Relaxed structures from a DFT study of Y on Re's site at the I2 stacking fault on (0001) in Re (P63/mmc)

They can include metastable forms and reference structures, such as a clean host or a free molecule. Learned potentials proposed many of the starting structures, and made any amorphous part.

A guest at one site (Re143Y), relaxed in r2SCAN:
144
Lattice="8.2762 -4.7783 0 0 9.5565 0 -1.3794 -0.7964 26.7764" pbc="T T T"
Re 6.895 -3.984 2.211
Re 2.755 -1.593 2.213
Re 5.514 -1.596 2.216
Re 1.376 0.795 2.235
Re 4.134 0.794 2.211
Re 6.893 0.794 2.208
Re -0.002 3.182 2.213
Re 2.755 3.183 2.211
Re 5.515 3.184 2.219
Re 1.375 5.573 2.216
Re 4.134 5.573 2.208
Re -0.003 7.963 2.211
Re 4.139 -2.388 4.433
Re 6.898 -2.389 4.423
Re -0.004 -0.002 4.436
Re 2.762 -0.002 4.437
Re 5.518 0 4.43
Re 1.379 2.393 4.437
Re 4.137 2.388 4.423
Re 6.896 2.389 4.433
Re 0.001 4.779 4.433
Re 2.759 4.779 4.43
Re 5.517 4.778 4.433
Re 1.38 7.169 4.423
Re 6.893 0.794 6.638
Re 4.134 5.572 6.638
Re 6.884 -3.978 6.685
Re 2.756 -1.606 6.684
Re 5.514 -1.597 6.654
Re 1.377 0.795 6.654
Re 4.146 0.8 6.684
Re -0.013 3.19 6.684
Re 2.765 3.191 6.684
Re 5.515 3.184 6.653
Re 1.374 5.574 6.654
Re -0.003 7.951 6.685
Re -0.036 -0.021 8.783
Re 2.795 -0.02 8.782
Re 1.38 2.431 8.782
Re 4.189 -2.4 8.881
Re 6.952 -2.42 8.932
Re 5.555 -0.035 8.88
Re 4.083 2.357 8.929
Re 6.847 2.376 8.88
Re 5.481 4.741 8.88
Re 0.016 4.828 8.881
Re 2.747 4.828 8.88
Re 1.38 7.231 8.932
Re 6.751 -3.971 11.135
Re 2.816 -1.722 11.136
Re 4.282 0.809 11.133
Re -0.083 3.3 11.136
Re 2.842 3.304 11.133
Re -0.063 7.832 11.135
Re 5.514 -1.592 11.163
Y 1.379 0.796 11.239
Re 6.897 0.793 11.153
Re 5.518 3.186 11.164
Re 1.378 5.571 11.163
Re 4.135 5.577 11.153
Re 4.043 -0.74 13.313
Re 1.381 3.871 13.313
Re 6.997 4.039 13.312
Re 5.457 -3.142 13.405
Re 6.831 -0.767 13.407
Re 5.58 1.636 13.406
Re 4.207 4.014 13.406
Re 0.007 6.297 13.405
Re 2.751 6.299 13.407
Re 1.38 -0.908 13.566
Re -0.096 1.649 13.566
Re 2.857 1.649 13.567
Re 4.127 -2.38 15.627
Re 6.881 -2.382 15.647
Re 5.501 0.002 15.627
Re 4.152 2.397 15.647
Re 6.904 2.399 15.63
Re 0.003 4.764 15.627
Re 2.752 4.763 15.627
Re 5.53 4.779 15.63
Re 1.377 7.15 15.647
Re -0.001 -0.001 15.673
Re 2.756 0 15.674
Re 1.378 2.386 15.674
Re 5.516 -3.188 17.868
Re 1.382 -0.801 17.878
Re 4.152 -0.8 17.892
Re 6.903 -0.788 17.866
Re -0.003 1.598 17.878
Re 2.768 1.598 17.88
Re 5.524 1.59 17.869
Re 1.383 3.995 17.892
Re 4.139 3.989 17.869
Re 6.89 3.978 17.891
Re -0.003 6.371 17.868
Re 2.769 6.372 17.866
Re 4.135 -2.391 20.086
Re 6.891 -2.386 20.09
Re 0.002 0.001 20.09
Re 2.758 0.002 20.084
Re 5.517 0.003 20.084
Re 1.38 2.387 20.084
Re 4.145 2.393 20.095
Re 6.9 2.388 20.084
Re -0.003 4.776 20.086
Re 2.761 4.777 20.084
Re 5.518 4.781 20.084
Re 1.379 7.161 20.09
Re 5.52 -3.183 22.321
Re 1.384 -0.796 22.322
Re 4.141 -0.794 22.314
Re 6.899 -0.796 22.323
Re 0.002 1.596 22.322
Re 2.763 1.595 22.322
Re 5.522 1.595 22.324
Re 1.383 3.983 22.314
Re 4.142 3.985 22.324
Re 6.9 3.984 22.316
Re 0.003 6.372 22.321
Re 2.761 6.373 22.323
Re 4.136 -2.39 24.535
Re 6.896 -2.392 24.539
Re -0.001 -0.001 24.535
Re 2.757 0 24.543
Re 5.516 -0.002 24.537
Re 1.378 2.387 24.543
Re 4.137 2.389 24.533
Re 6.896 2.389 24.543
Re -0.002 4.777 24.535
Re 2.756 4.778 24.537
Re 5.516 4.778 24.543
Re 1.376 7.168 24.539
Re 2.761 -3.182 26.764
Re 5.518 -3.183 26.769
Re -1.376 -0.794 26.76
Re 1.38 -0.794 26.758
Re 4.14 -0.795 26.766
Re 0.002 1.592 26.758
Re 2.762 1.594 26.769
Re 5.519 1.594 26.764
Re -1.375 3.982 26.764
Re 1.382 3.983 26.766
Re 4.14 3.983 26.764
Re 0.002 6.37 26.769

A guest at one site (Re143Y), relaxed in r2SCAN:
144
Lattice="8.2762 -4.7783 0 0 9.5565 0 -1.3794 -0.7964 26.7764" pbc="T T T"
Re 0.003 0.002 0.007
Re 6.889 -3.982 2.209
Re 2.753 -1.594 2.187
Re 5.512 -1.595 2.205
Re 1.382 0.798 2.207
Re 4.136 0.796 2.207
Re 6.894 0.793 2.207
Re -0.004 3.182 2.187
Re 2.758 3.184 2.207
Re 5.516 3.185 2.187
Re 1.375 5.572 2.205
Re 4.133 5.574 2.207
Re -0.004 7.957 2.209
Re 4.13 -2.382 4.429
Re 6.898 -2.38 4.449
Re 0 0 4.401
Re 2.766 -0.005 4.449
Re 5.518 0 4.42
Re 1.379 2.398 4.449
Re 4.147 2.394 4.432
Re 6.89 2.386 4.45
Re 0.002 4.768 4.429
Re 2.759 4.779 4.42
Re 5.511 4.774 4.45
Re 1.388 7.164 4.449
Re 6.86 -3.962 6.55
Re -0.001 7.922 6.55
Re 1.415 0.817 6.55
Re 2.714 -1.569 6.738
Re 5.477 -1.587 6.655
Re 4.163 0.823 6.652
Re 6.905 0.758 6.65
Re -0.002 3.135 6.738
Re 2.794 3.194 6.652
Re 5.559 3.209 6.737
Re 1.364 5.537 6.655
Re 4.109 5.6 6.65
Re 4.143 -2.389 8.915
Re 6.826 -2.305 8.901
Re 2.873 0.022 8.901
Re 5.522 0.002 8.907
Re 6.863 2.285 8.899
Re 4.135 2.388 8.914
Re 1.455 2.477 8.901
Re 0.003 4.782 8.915
Re 2.763 4.782 8.907
Re 5.41 4.801 8.899
Re 1.417 7.064 8.901
Y 0.003 0.002 9.002
Re 2.662 -1.536 11.081
Re 0.001 3.074 11.081
Re 5.615 3.242 11.078
Re 5.453 -1.574 11.169
Re 6.91 0.73 11.17
Re 4.189 0.841 11.169
Re 2.823 3.207 11.169
Re 1.363 5.51 11.169
Re 4.087 5.619 11.17
Re 6.794 -3.922 11.331
Re 1.484 0.857 11.331
Re 0 7.845 11.331
Re 5.491 -3.172 13.415
Re 1.386 -0.799 13.45
Re 4.122 -0.791 13.375
Re 6.906 -0.815 13.374
Re 0.001 1.599 13.45
Re 2.786 1.609 13.414
Re 5.531 1.608 13.376
Re 1.376 3.966 13.375
Re 4.158 3.986 13.376
Re 6.892 3.979 13.445
Re -0.001 6.341 13.415
Re 2.747 6.388 13.374
Re 2.763 0.001 15.649
Re 5.516 0 15.633
Re 1.382 2.392 15.649
Re 6.894 2.383 15.648
Re 2.758 4.777 15.633
Re 5.511 4.779 15.648
Re 4.131 -2.387 15.654
Re 6.89 -2.385 15.65
Re -0.003 -0.001 15.663
Re 4.14 2.39 15.654
Re -0.002 4.771 15.654
Re 1.38 7.159 15.65
Re 5.521 -3.186 17.854
Re 1.385 -0.796 17.863
Re 4.145 -0.796 17.855
Re 6.899 -0.792 17.859
Re 0.003 1.598 17.863
Re 2.759 1.593 17.862
Re 5.516 1.591 17.855
Re 1.383 3.987 17.855
Re 4.136 3.981 17.855
Re 6.896 3.982 17.871
Re 0.001 6.374 17.854
Re 2.764 6.37 17.859
Re 4.136 -2.39 20.085
Re 6.895 -2.391 20.086
Re -0.001 0 20.082
Re 2.758 -0.002 20.089
Re 5.515 0 20.09
Re 1.377 2.389 20.089
Re 4.138 2.389 20.082
Re 6.895 2.386 20.089
Re -0.001 4.777 20.085
Re 2.757 4.776 20.09
Re 5.514 4.778 20.089
Re 1.377 7.167 20.086
Re 5.521 -3.186 22.314
Re 1.382 -0.795 22.315
Re 4.141 -0.796 22.31
Re 6.901 -0.795 22.304
Re 0.002 1.594 22.315
Re 2.76 1.593 22.306
Re 5.518 1.595 22.315
Re 1.381 3.985 22.31
Re 4.14 3.981 22.315
Re 6.899 3.983 22.302
Re 0.002 6.374 22.314
Re 2.762 6.374 22.304
Re 4.136 -2.392 24.535
Re 6.895 -2.388 24.539
Re -0.004 -0.003 24.527
Re 2.756 -0.001 24.531
Re 5.515 -0.002 24.532
Re 1.377 2.388 24.531
Re 4.132 2.386 24.542
Re 6.894 2.389 24.525
Re -0.003 4.778 24.535
Re 2.756 4.777 24.532
Re 5.516 4.776 24.525
Re 1.38 7.165 24.539
Re 2.762 -3.186 26.765
Re 5.52 -3.185 26.756
Re 1.381 -0.795 26.758
Re 4.14 -0.794 26.757
Re 0.002 1.594 26.758
Re 2.759 1.593 26.766
Re 5.52 1.595 26.756
Re -1.378 3.985 26.765
Re 1.382 3.983 26.757
Re 4.141 3.983 26.756
Re 0.002 6.372 26.756

A guest at one site (Re143Y), relaxed in r2SCAN:
144
Lattice="8.2762 -4.7783 0 0 9.5565 0 -1.3794 -0.7964 26.7764" pbc="T T T"
Re 6.881 -3.978 2.209
Re 2.757 -1.608 2.208
Re 5.523 -1.6 2.213
Re 1.376 0.795 2.181
Re 4.148 0.8 2.209
Re 6.895 0.795 2.188
Re -0.014 3.192 2.208
Re 2.767 3.193 2.209
Re 5.505 3.178 2.216
Re 1.376 5.583 2.213
Re 4.136 5.574 2.188
Re -0.005 7.948 2.209
Re -0.053 -0.031 4.288
Re 2.813 -0.03 4.288
Re 1.381 2.451 4.288
Re 4.183 -2.402 4.431
Re 5.554 -0.03 4.43
Re 6.853 2.375 4.43
Re 5.483 4.748 4.43
Re 0.011 4.823 4.431
Re 2.751 4.825 4.43
Re 6.956 -2.423 4.521
Re 4.081 2.356 4.522
Re 1.379 7.235 4.521
Y 1.376 0.795 6.636
Re 6.784 -4.006 6.696
Re 2.831 -1.675 6.698
Re 5.523 -1.599 6.691
Re 4.244 0.772 6.697
Re 6.894 0.793 6.693
Re 5.511 3.182 6.691
Re -0.035 3.289 6.698
Re 2.791 3.29 6.697
Re 1.377 5.583 6.691
Re 4.134 5.574 6.693
Re -0.077 7.878 6.696
Re 4.172 -2.391 8.934
Re 6.948 -2.417 8.872
Re 5.541 -0.023 8.935
Re 4.09 2.361 8.871
Re 6.867 2.385 8.936
Re 0.015 4.809 8.934
Re 2.751 4.81 8.935
Re 5.499 4.754 8.936
Re 1.381 7.226 8.872
Re -0.029 -0.017 9.047
Re 2.791 -0.016 9.048
Re 1.382 2.425 9.048
Re 6.889 -3.981 11.174
Re 2.761 -1.601 11.173
Re 5.529 -1.6 11.176
Re 1.38 0.797 11.231
Re 4.147 0.797 11.174
Re 6.897 0.797 11.188
Re -0.006 3.192 11.173
Re 2.764 3.193 11.174
Re 5.506 3.179 11.173
Re 1.379 5.589 11.176
Re 4.138 5.575 11.188
Re -0.003 7.956 11.174
Re 5.514 -3.184 13.404
Re 1.38 -0.802 13.405
Re 4.139 -0.797 13.39
Re 6.895 -0.791 13.401
Re -0.004 1.596 13.405
Re 2.766 1.597 13.407
Re 5.523 1.593 13.401
Re 1.38 3.983 13.39
Re 4.141 3.986 13.401
Re 6.897 3.982 13.389
Re -0.001 6.367 13.404
Re 2.762 6.367 13.401
Re 4.135 -2.389 15.638
Re 6.893 -2.389 15.645
Re -0.003 -0.002 15.641
Re 2.758 0 15.64
Re 5.516 0 15.639
Re 1.379 2.389 15.64
Re 4.14 2.39 15.646
Re 6.897 2.389 15.639
Re -0.001 4.776 15.638
Re 2.757 4.777 15.639
Re 5.517 4.778 15.639
Re 1.378 7.164 15.645
Re 5.519 -3.184 17.846
Re 2.761 1.594 17.849
Re 0.002 6.371 17.846
Re 1.382 -0.795 17.852
Re 4.14 -0.795 17.854
Re 6.899 -0.795 17.85
Re 0.002 1.594 17.852
Re 5.52 1.594 17.851
Re 1.381 3.983 17.854
Re 4.141 3.984 17.851
Re 6.899 3.983 17.855
Re 2.761 6.372 17.85
Re 4.137 -2.391 20.083
Re 6.896 -2.391 20.082
Re -0.001 -0.001 20.083
Re 2.758 -0.001 20.083
Re 5.517 -0.002 20.079
Re 1.378 2.388 20.083
Re 4.138 2.389 20.083
Re 6.896 2.388 20.083
Re -0.002 4.778 20.083
Re 2.757 4.778 20.079
Re 5.516 4.778 20.083
Re 1.377 7.167 20.082
Re 5.519 -3.185 22.308
Re 1.382 -0.795 22.291
Re 4.141 -0.794 22.296
Re 6.899 -0.796 22.298
Re 0.003 1.595 22.291
Re 2.762 1.595 22.305
Re 5.52 1.593 22.297
Re 1.382 3.983 22.296
Re 4.14 3.984 22.297
Re 6.9 3.984 22.291
Re 0.002 6.372 22.308
Re 2.76 6.372 22.298
Re 4.133 -2.389 24.527
Re 6.894 -2.391 24.534
Re -0.003 -0.002 24.54
Re 2.756 -0.001 24.532
Re 5.515 -0.002 24.53
Re 1.377 2.387 24.532
Re 4.139 2.389 24.527
Re 6.894 2.388 24.533
Re -0.002 4.773 24.527
Re 2.755 4.777 24.53
Re 5.515 4.777 24.533
Re 1.376 7.166 24.534
Re 2.766 -3.185 26.749
Re 5.52 -3.185 26.727
Re 4.143 -0.8 26.747
Re 2.76 1.594 26.728
Re 5.514 1.594 26.748
Re -1.375 3.988 26.749
Re 1.379 3.988 26.747
Re 4.138 3.978 26.748
Re 0.002 6.372 26.727
Re 1.386 -0.797 26.754
Re 0.003 1.599 26.754
Re 6.895 3.981 26.753

A guest at one site (Re143Y), relaxed in r2SCAN:
144
Lattice="8.2762 -4.7783 0 0 9.5565 0 -1.3794 -0.7964 26.7764" pbc="T T T"
Re 6.958 -2.422 0.062
Re 4.092 2.363 0.052
Re 1.382 7.236 0.062
Re 6.78 -4.012 2.229
Re 2.833 -1.674 2.23
Re 5.522 -1.597 2.226
Y 1.366 0.789 2.213
Re 4.238 0.767 2.229
Re 6.894 0.794 2.228
Re 5.505 3.178 2.227
Re -0.033 3.291 2.23
Re 2.783 3.287 2.229
Re 1.377 5.58 2.226
Re 4.135 5.573 2.228
Re -0.084 7.878 2.229
Re 6.95 -2.421 4.401
Re 4.09 2.361 4.404
Re 1.379 7.229 4.401
Re 4.179 -2.399 4.483
Re 5.548 -0.031 4.483
Re 6.855 2.377 4.485
Re 5.486 4.748 4.485
Re 0.012 4.819 4.483
Re 2.747 4.82 4.483
Re -0.046 -0.027 4.612
Re 2.802 -0.021 4.608
Re 1.382 2.437 4.608
Re 6.884 -3.98 6.704
Re 2.757 -1.606 6.703
Re 5.524 -1.599 6.71
Re 1.377 0.795 6.74
Re 4.145 0.798 6.702
Re 6.895 0.795 6.728
Re -0.012 3.19 6.703
Re 2.763 3.191 6.702
Re 5.504 3.178 6.709
Re 1.377 5.583 6.71
Re 4.136 5.574 6.728
Re -0.005 7.952 6.704
Re 4.144 -2.387 8.93
Re 6.902 -2.389 8.945
Re -0.005 -0.003 8.93
Re 2.765 -0.002 8.931
Re 5.52 -0.004 8.93
Re 1.381 2.396 8.931
Re 4.137 2.389 8.945
Re 6.893 2.39 8.93
Re 0.005 4.783 8.93
Re 2.757 4.783 8.93
Re 5.517 4.775 8.93
Re 1.382 7.172 8.945
Re 6.896 -3.984 11.169
Re 2.759 -1.592 11.171
Re 5.516 -1.592 11.168
Re 1.379 0.796 11.158
Re 4.138 0.796 11.169
Re 6.897 0.796 11.171
Re 0.001 3.186 11.171
Re 2.758 3.186 11.169
Re 5.518 3.186 11.169
Re 1.38 5.573 11.168
Re 4.138 5.575 11.171
Re -0.002 7.964 11.169
Re 5.518 -3.185 13.381
Re 1.38 -0.794 13.386
Re 4.14 -0.796 13.386
Re 6.897 -0.798 13.385
Re 0.002 1.593 13.386
Re 2.76 1.593 13.384
Re 5.518 1.593 13.384
Re 1.38 3.983 13.386
Re 4.139 3.983 13.384
Re 6.897 3.982 13.386
Re 0.001 6.371 13.381
Re 2.758 6.372 13.385
Re 4.137 -2.39 15.627
Re 6.896 -2.391 15.627
Re 0 0 15.628
Re 2.757 -0.001 15.629
Re 5.517 0 15.625
Re 1.378 2.388 15.629
Re 4.137 2.389 15.627
Re 6.896 2.389 15.629
Re -0.001 4.778 15.627
Re 2.759 4.778 15.625
Re 5.517 4.778 15.629
Re 1.378 7.168 15.627
Re 5.52 -3.184 17.846
Re 1.383 -0.794 17.83
Re 4.141 -0.795 17.835
Re 6.899 -0.796 17.833
Re 0.004 1.595 17.83
Re 2.763 1.595 17.844
Re 5.521 1.593 17.835
Re 1.383 3.984 17.835
Re 4.14 3.985 17.835
Re 6.9 3.984 17.828
Re 0.003 6.372 17.846
Re 2.761 6.373 17.833
Re 4.134 -2.388 20.065
Re 6.896 -2.39 20.07
Re -0.001 -0.001 20.08
Re 2.758 0.001 20.069
Re 5.517 -0.001 20.068
Re 1.38 2.388 20.069
Re 4.14 2.391 20.066
Re 6.897 2.389 20.07
Re -0.001 4.774 20.065
Re 2.758 4.779 20.068
Re 5.518 4.778 20.07
Re 1.378 7.167 20.07
Re 5.521 -3.183 22.264
Re 1.387 -0.796 22.292
Re 4.143 -0.799 22.287
Re 6.902 -0.791 22.29
Re 0.004 1.599 22.292
Re 2.763 1.595 22.268
Re 5.517 1.594 22.287
Re 1.38 3.988 22.287
Re 4.139 3.981 22.287
Re 6.896 3.981 22.293
Re 0.004 6.373 22.264
Re 2.766 6.373 22.29
Re 4.145 -2.395 24.526
Re 6.884 -2.385 24.525
Re -0.001 -0.001 24.494
Re 2.768 0.003 24.526
Re 5.517 -0.001 24.503
Re 1.387 2.395 24.526
Re 4.127 2.383 24.525
Re 6.894 2.376 24.525
Re -0.001 4.787 24.526
Re 2.758 4.778 24.503
Re 5.505 4.783 24.525
Re 1.377 7.154 24.525
Re 1.431 -0.819 26.613
Re 0.007 1.649 26.613
Re 6.848 3.954 26.607
Re 2.804 -3.196 26.743
Re 4.175 -0.827 26.744
Re 5.477 1.579 26.741
Re -1.366 4.026 26.743
Re 1.371 4.029 26.744
Re 4.106 3.954 26.741

A guest at one site (Re143Y), relaxed in r2SCAN:
144
Lattice="8.2762 -4.7783 0 0 9.5565 0 -1.3794 -0.7964 26.7764" pbc="T T T"
Y 0.017 0.01 0.004
Re 2.699 -1.561 2.158
Re -0.003 3.118 2.158
Re 5.561 3.211 2.171
Re 5.473 -1.582 2.255
Re 4.17 0.824 2.256
Re 6.906 0.751 2.253
Re 2.799 3.2 2.256
Re 1.366 5.531 2.255
Re 4.103 5.605 2.253
Re 6.846 -3.961 2.383
Re 1.428 0.824 2.391
Re -0.007 7.909 2.383
Re 4.129 -2.384 4.471
Re 6.898 -2.377 4.472
Re -0.001 -0.001 4.501
Re 2.77 -0.005 4.473
Re 5.517 -0.001 4.493
Re 1.38 2.402 4.473
Re 4.148 2.395 4.471
Re 6.888 2.382 4.471
Re 0 4.767 4.471
Re 2.758 4.778 4.493
Re 5.507 4.775 4.471
Re 1.39 7.162 4.472
Re 6.89 -3.982 6.705
Re 2.755 -1.596 6.737
Re 5.51 -1.595 6.708
Re 1.38 0.797 6.703
Re 4.137 0.798 6.711
Re 6.896 0.791 6.711
Re -0.004 3.184 6.737
Re 2.759 3.184 6.711
Re 5.513 3.183 6.731
Re 1.374 5.569 6.708
Re 4.134 5.577 6.711
Re -0.003 7.958 6.705
Re 4.142 -2.39 8.924
Re 6.898 -2.388 8.918
Re 0.001 0 8.908
Re 2.759 0 8.919
Re 5.519 0 8.922
Re 1.38 2.389 8.919
Re 4.137 2.388 8.923
Re 6.897 2.39 8.919
Re 0.001 4.782 8.924
Re 2.759 4.779 8.922
Re 5.518 4.778 8.919
Re 1.381 7.168 8.918
Re 6.898 -3.983 11.17
Re 2.759 -1.593 11.158
Re 5.519 -1.595 11.169
Re 1.38 0.796 11.172
Re 4.137 0.794 11.168
Re 6.896 0.797 11.169
Re 0 3.186 11.158
Re 2.756 3.186 11.168
Re 5.514 3.184 11.159
Re 1.378 5.577 11.169
Re 4.139 5.574 11.169
Re -0.001 7.965 11.17
Re 5.52 -3.189 13.381
Re 1.379 -0.795 13.379
Re 4.138 -0.798 13.378
Re 6.898 -0.797 13.379
Re 0 1.592 13.379
Re 2.759 1.593 13.38
Re 5.518 1.594 13.38
Re 1.378 3.983 13.378
Re 4.14 3.982 13.38
Re 6.896 3.981 13.376
Re -0.002 6.374 13.381
Re 2.759 6.372 13.379
Re 4.139 -2.39 15.617
Re 6.896 -2.389 15.624
Re -0.003 -0.002 15.61
Re 2.756 -0.002 15.617
Re 5.515 0 15.617
Re 1.376 2.388 15.617
Re 4.134 2.387 15.622
Re 6.894 2.389 15.612
Re 0 4.779 15.617
Re 2.758 4.776 15.617
Re 5.516 4.776 15.612
Re 1.379 7.166 15.624
Re 5.521 -3.184 17.835
Re 1.382 -0.795 17.836
Re 4.141 -0.796 17.833
Re 6.899 -0.791 17.831
Re 0.002 1.594 17.836
Re 2.759 1.593 17.831
Re 5.519 1.595 17.836
Re 1.381 3.984 17.833
Re 4.141 3.982 17.836
Re 6.9 3.984 17.849
Re 0.003 6.374 17.835
Re 2.764 6.37 17.831
Re 6.895 -2.392 20.039
Re 4.137 2.389 20.042
Re 1.376 7.167 20.039
Re 4.132 -2.39 20.06
Re 0.004 0.002 20.063
Re 2.76 0.003 20.058
Re 5.519 -0.005 20.057
Re 1.383 2.389 20.058
Re 6.895 2.384 20.061
Re -0.004 4.774 20.06
Re 2.755 4.782 20.057
Re 5.512 4.779 20.061
Re 5.521 -3.172 22.293
Re 1.392 -0.8 22.292
Re 4.139 -0.795 22.271
Re 6.898 -0.804 22.291
Re 0.003 1.605 22.292
Re 2.77 1.599 22.291
Re 5.512 1.588 22.295
Re 1.381 3.982 22.271
Re 4.131 3.979 22.295
Re 6.899 3.983 22.26
Re 0.013 6.367 22.293
Re 2.753 6.376 22.291
Re 0.047 0.027 24.382
Re 6.89 2.338 24.389
Re 5.47 4.798 24.389
Re 4.095 -2.38 24.511
Re 2.79 0.029 24.511
Re 5.528 -0.044 24.514
Re 1.42 2.402 24.511
Re -0.013 4.736 24.511
Re 2.726 4.809 24.514
Re 6.896 -2.454 24.602
Re 4.183 2.415 24.592
Re 1.322 7.199 24.602
Re 2.756 -3.183 26.771
Re 5.443 -3.104 26.768
Re 1.496 -0.766 26.769
Re 4.141 -0.795 26.769
Re 5.495 1.494 26.768
Re 2.772 1.601 26.771
Re 0.085 1.679 26.769
Re -1.378 3.978 26.771
Re 1.382 3.984 26.769
Re 4.041 4.012 26.768
Re 0.033 6.266 26.768
